Relaxed crystal structures

ZnBeSe2 (I-42d), relaxed in HSEsol:
{"group": "I-42d", "cell": {"a": 5.395, "c": 10.626}, "sites": [["Zn", "4a", 0, 0, 0], ["Be", "4b", 0, 0, 0.5], ["Se", "8d", 0.2826, 0.25, 0.125]]}

MgHgSe2 (Pmn21), relaxed in HSEsol:
{"group": "Pmn2_1", "cell": {"a": 4.266, "b": 8.453, "c": 6.002}, "sites": [["Mg", "2a", 0, 0.1236, 0], ["Hg", "2a", 0, 0.6319, 0.0044], ["Se", "2a", 0, 0.3711, 0.246], ["Se", "2a", 0, 0.8843, 0.2633]]}

MgHgSe2 (I-42d), relaxed in HSEsol:
{"group": "I-42d", "cell": {"a": 5.981, "c": 12.096}, "sites": [["Hg", "4a", 0, 0, 0], ["Mg", "4b", 0, 0, 0.5], ["Se", "8d", 0.2619, 0.25, 0.125]]}

BaZnO2 (P3121), relaxed in HSEsol:
{"group": "P3_121", "cell": {"a": 5.826, "c": 6.65}, "sites": [["Ba", "3a", 0.346, 0, "1/3"], ["Zn", "3b", 0.4183, 0, "5/6"], ["O", "6c", 0.1245, 0.7027, 0.9578]]}

MgCdSe2 (P-4m2), relaxed in HSEsol:
{"group": "P-4m2", "cell": {"a": 4.249, "c": 5.952}, "sites": [["Mg", "1a", 0, 0, 0], ["Cd", "1c", 0.5, 0.5, 0.5], ["Se", "2g", 0, 0.5, 0.2407]]}

MgCdSe2 (Pna21), relaxed in HSEsol:
{"group": "Pna2_1", "cell": {"a": 7.357, "b": 8.475, "c": 6.894}, "sites": [["Mg", "4a", 0.0835, 0.1251, 0], ["Cd", "4a", 0.0848, 0.6247, 0.0007], ["Se", "4a", 0.0791, 0.1207, 0.372], ["Se", "4a", 0.0868, 0.6295, 0.3826]]}
